Relaxed surfaces of CuTiTaO5 (Pnma)

Miller indices refer to the conventional cell with roughly a = 6.5 Å, b = 3.8 Å, c = 18.7 Å. A slab's termination, or an adsorbate's site, needn't be the most stable one. Unless it was free, the lattice is the bulk crystal's, which may come from another functional.

A (001) slab with H2O added as an adsorbate (8 Cu, 2 H, 41 O, 8 Ta and 8 Ti atoms), relaxed in r2SCAN with the first 20 atoms held:
67
Lattice="3.7906 6.4567 0 -3.7906 6.4567 0 0 0 33.5952" pbc="T T F"
O -2.847 7.074 7.293
O 0.949 7.074 7.293
Cu -2.848 5.212 7.636
Cu 0.952 5.212 7.636
O 0.946 3.554 8.537
O 0.948 10.011 8.537
Ta -2.846 7.976 8.857
Ta 0.947 7.976 8.857
O -0.949 1.674 9.366
O -0.949 8.132 9.362
O -2.844 6.239 9.869
O 0.946 6.239 9.87
Ti 0.947 4.497 10.215
Ti 0.948 10.954 10.215
O -0.949 4.287 10.712
O -0.949 10.742 10.711
O 0.945 2.413 10.975
O 0.947 8.869 10.975
Ti -0.949 2.15 11.533
Ti -0.949 8.608 11.527
O -0.951 6.932 12.179
O 2.841 6.931 12.184
O -2.845 4.971 12.339
O 0.946 4.971 12.339
Ta -0.948 5.095 12.773
Ta 2.843 5.092 12.774
O -0.949 3.102 13.041
O -0.952 9.556 13.038
O -0.961 5.367 14.635
O 2.83 5.362 14.637
Cu -0.902 3.741 15.533
Cu -1.134 6.97 15.506
Cu 2.895 6.969 15.516
Cu -1.13 10.198 15.531
O -0.936 2.137 16.416
O -1.209 8.592 16.408
O -1.137 6.334 18.001
O 2.728 6.34 18.014
Ta -1.07 1.872 18.276
Ta -1.104 8.331 18.271
O 0.805 8.204 18.615
O 0.806 1.803 18.794
O -1.103 3.715 18.874
O -1.091 10.172 18.873
Ti -1.11 5.389 19.511
Ti 2.704 5.385 19.524
O -2.986 5.649 20.097
O 0.792 5.669 20.079
O -1.091 7.536 20.302
O 2.704 7.539 20.323
Ti 0.802 7.718 20.785
Ti -2.98 7.737 20.886
O 0.806 9.471 21.119
O 0.829 2.915 21.534
O -1.096 4.834 21.738
O 2.688 4.925 21.671
Ta 0.791 4.812 22.227
Ta 0.78 11.139 22.16
O 0.763 6.875 22.443
O -2.9 6.712 22.487
Cu 0.48 8.465 23.383
Cu -2.184 7.771 23.795
O 0.616 10.303 23.772
O 0.861 4.434 23.947
H 1.466 3.393 24.789
O -1.891 8.995 25.177
H -0.966 9.238 25.315

A (001) slab with H2O added as an adsorbate (8 Cu, 2 H, 41 O, 8 Ta and 8 Ti atoms), relaxed in r2SCAN with the first 20 atoms held:
67
Lattice="3.7906 6.4567 0 -3.7906 6.4567 0 0 0 33.5952" pbc="T T F"
O -2.847 7.074 7.293
O 0.949 7.074 7.293
Cu -2.848 5.212 7.636
Cu 0.952 5.212 7.636
O 0.946 3.554 8.537
O 0.948 10.011 8.537
Ta -2.846 7.976 8.857
Ta 0.947 7.976 8.857
O -0.949 1.674 9.366
O -0.949 8.132 9.362
O -2.844 6.239 9.869
O 0.946 6.239 9.87
Ti 0.947 4.497 10.215
Ti 0.948 10.954 10.215
O -0.949 4.287 10.712
O -0.949 10.742 10.711
O 0.945 2.413 10.975
O 0.947 8.869 10.975
Ti -0.949 2.15 11.533
Ti -0.949 8.608 11.527
O -0.95 6.928 12.189
O 2.842 6.927 12.193
O -2.844 4.958 12.319
O 0.947 4.958 12.318
Ta -0.948 5.103 12.791
Ta 2.842 5.101 12.793
O -0.948 3.109 13.04
O -0.95 9.564 13.037
O -0.95 5.373 14.655
O 2.84 5.372 14.656
Cu -1.043 6.975 15.54
Cu 2.917 6.975 15.542
Cu -0.873 3.748 15.554
Cu -1.042 10.204 15.553
O -0.865 2.145 16.442
O -1.068 8.6 16.44
O -1.016 6.333 18.043
O 2.852 6.338 18.05
Ta -0.954 1.863 18.301
Ta -0.986 8.318 18.301
O 0.924 8.172 18.718
O 0.923 1.769 18.857
O -0.979 3.692 18.904
O -0.97 10.148 18.908
Ti -0.99 5.369 19.556
Ti 2.823 5.369 19.56
O -2.872 5.622 20.111
O 0.914 5.639 20.084
O -0.976 7.501 20.366
O 2.826 7.503 20.387
Ti 0.926 7.685 20.826
Ti -2.859 7.692 20.931
O 0.927 9.444 21.167
O 0.945 2.881 21.58
O -0.98 4.827 21.717
O 2.807 4.896 21.695
Ta 0.895 11.099 22.205
Ta 0.902 4.757 22.262
O -2.782 6.66 22.536
O 0.884 6.817 22.479
Cu 0.626 8.407 23.415
Cu -2.011 7.734 23.809
O 0.757 10.252 23.815
O 0.926 4.39 23.986
H 1.573 3.348 24.813
O -1.719 8.977 25.179
H -0.803 9.279 25.265

A (001) slab (8 Cu, 40 O, 8 Ta and 8 Ti atoms), relaxed in r2SCAN with the first 20 atoms held:
64
Lattice="3.7906 6.4567 0 -3.7906 6.4567 0 0 0 33.5952" pbc="T T F"
O -2.847 7.074 7.293
O 0.949 7.074 7.293
Cu -2.848 5.212 7.636
Cu 0.952 5.212 7.636
O 0.946 3.554 8.537
O 0.948 10.011 8.537
Ta -2.846 7.976 8.857
Ta 0.947 7.976 8.857
O -0.949 1.674 9.366
O -0.949 8.132 9.362
O -2.844 6.239 9.869
O 0.946 6.239 9.87
Ti 0.947 4.497 10.215
Ti 0.948 10.954 10.215
O -0.949 4.287 10.712
O -0.949 10.742 10.711
O 0.945 2.413 10.975
O 0.947 8.869 10.975
Ti -0.949 2.15 11.533
Ti -0.949 8.608 11.527
O -0.95 6.928 12.19
O 2.841 6.927 12.193
O -2.844 4.958 12.319
O 0.947 4.958 12.319
Ta -0.948 5.103 12.791
Ta 2.842 5.101 12.793
O -0.95 3.108 13.04
O -0.95 9.564 13.037
O -0.945 5.372 14.655
O 2.845 5.371 14.656
Cu -0.936 6.974 15.544
Cu 2.856 6.974 15.545
Cu -0.935 3.746 15.554
Cu -0.936 10.203 15.555
O -0.925 2.144 16.443
O -0.925 8.6 16.442
O -0.922 6.336 18.06
O 2.869 6.336 18.059
Ta -0.922 1.874 18.306
Ta -0.922 8.331 18.306
O 0.973 1.729 18.778
O 0.973 8.186 18.778
O -0.922 3.699 18.907
O -0.922 10.156 18.905
Ti -0.921 5.38 19.567
Ti 2.869 5.379 19.567
O -2.817 5.643 20.122
O 0.973 5.643 20.122
O -0.922 7.516 20.387
O 2.868 7.515 20.386
Ti -2.817 7.721 20.885
Ti 0.973 7.722 20.885
O 0.973 3.011 21.223
O 0.974 9.468 21.223
O -0.922 4.903 21.737
O 2.869 4.9 21.733
Ta 0.974 4.739 22.239
Ta 0.973 11.195 22.239
O -2.819 6.781 22.558
O 0.976 6.781 22.557
Cu 0.973 1.98 23.46
Cu 0.975 8.437 23.46
O 0.975 3.842 23.807
O 0.973 10.298 23.806

A (001) slab with NH3 added as an adsorbate (8 Cu, 3 H, 1 N, 40 O, 8 Ta and 8 Ti atoms), relaxed in r2SCAN with the first 20 atoms held:
68
Lattice="3.7906 6.4567 0 -3.7906 6.4567 0 0 0 33.5952" pbc="T T F"
O -2.847 7.074 7.293
O 0.949 7.074 7.293
Cu -2.848 5.212 7.636
Cu 0.952 5.212 7.636
O 0.946 3.554 8.537
O 0.948 10.011 8.537
Ta -2.846 7.976 8.857
Ta 0.947 7.976 8.857
O -0.949 1.674 9.366
O -0.949 8.132 9.362
O -2.844 6.239 9.869
O 0.946 6.239 9.87
Ti 0.947 4.497 10.215
Ti 0.948 10.954 10.215
O -0.949 4.287 10.712
O -0.949 10.742 10.711
O 0.945 2.413 10.975
O 0.947 8.869 10.975
Ti -0.949 2.15 11.533
Ti -0.949 8.608 11.527
O -0.949 6.927 12.189
O 2.842 6.927 12.194
O -2.845 4.958 12.319
O 0.947 4.958 12.319
Ta -0.949 5.103 12.791
Ta 2.842 5.101 12.793
O -0.948 3.108 13.04
O -0.949 9.563 13.037
O -0.951 5.372 14.655
O 2.835 5.369 14.657
Cu -1.044 6.975 15.537
Cu 2.872 6.975 15.542
Cu -0.916 3.748 15.556
Cu -1.048 10.202 15.556
O -0.932 2.145 16.444
O -1.089 8.598 16.442
O -1.029 6.335 18.037
O 2.79 6.341 18.038
Ta -0.999 1.872 18.306
Ta -1.031 8.326 18.306
O 0.88 8.18 18.735
O 0.88 1.761 18.839
O -1.009 3.698 18.907
O -1.02 10.155 18.897
Ti -1.024 5.382 19.547
Ti 2.79 5.378 19.544
O -2.906 5.611 20.074
O 0.879 5.635 20.119
O -1.022 7.499 20.375
O 2.782 7.5 20.382
Ti 0.878 7.697 20.838
Ti -2.913 7.683 20.963
O 0.879 9.445 21.175
O 0.885 2.894 21.6
O -0.999 4.854 21.721
O 2.768 4.874 21.673
Ta 0.896 4.769 22.233
Ta 0.881 11.149 22.185
O -2.896 6.653 22.487
O 0.852 6.844 22.519
Cu 0.828 8.51 23.398
O 0.847 10.344 23.826
O 1.001 4.43 24.009
H -2.188 6.976 24.184
Cu 1.581 2.814 24.569
N -1.853 7.481 25.017
H -0.874 7.238 25.142
H -2.36 7.126 25.821

A (001) slab (8 Cu, 40 O, 8 Ta and 8 Ti atoms), relaxed in r2SCAN with the first 20 atoms held:
64
Lattice="3.7906 6.4567 0 -3.7906 6.4567 0 0 0 33.5952" pbc="T T F"
O -2.847 7.074 7.293
O 0.949 7.074 7.293
Cu -2.848 5.212 7.636
Cu 0.952 5.212 7.636
O 0.946 3.554 8.537
O 0.948 10.011 8.537
Ta -2.846 7.976 8.857
Ta 0.947 7.976 8.857
O -0.949 1.674 9.366
O -0.949 8.132 9.362
O -2.844 6.239 9.869
O 0.946 6.239 9.87
Ti 0.947 4.497 10.215
Ti 0.948 10.954 10.215
O -0.949 4.287 10.712
O -0.949 10.742 10.711
O 0.945 2.413 10.975
O 0.947 8.869 10.975
Ti -0.949 2.15 11.533
Ti -0.949 8.608 11.527
O -0.949 6.928 12.189
O 2.842 6.927 12.194
O -2.845 4.958 12.319
O 0.946 4.958 12.318
Ta -0.95 5.103 12.79
Ta 2.841 5.101 12.794
O -0.948 3.108 13.04
O -0.949 9.564 13.037
O -0.95 5.37 14.654
O 2.838 5.37 14.657
Cu -1.026 6.975 15.535
Cu 2.883 6.975 15.545
Cu -0.907 3.746 15.555
Cu -1.028 10.199 15.553
O -0.91 2.147 16.447
O -1.056 8.595 16.442
O -1.005 6.329 18.029
O 2.825 6.346 18.036
Ta -0.968 1.872 18.31
Ta -1.001 8.324 18.305
O 0.908 8.186 18.745
O 0.913 1.757 18.839
O -0.975 3.697 18.915
O -0.994 10.155 18.881
Ti -0.983 5.387 19.537
Ti 2.808 5.372 19.539
O -2.863 5.585 20.101
O 0.897 5.632 20.107
O -0.992 7.496 20.375
O 2.811 7.507 20.376
Ti 0.91 7.71 20.848
Ti -2.884 7.694 20.967
O 0.904 9.453 21.215
O 0.919 2.905 21.584
O 2.796 4.893 21.598
O -0.972 4.847 21.782
Ta 0.931 4.757 22.245
Ta 0.91 11.198 22.174
O -2.9 6.653 22.476
O 0.909 6.826 22.504
Cu 0.857 8.451 23.439
O 0.88 10.309 23.884
O 1.103 4.388 24.014
Cu -0.92 10.456 24.213
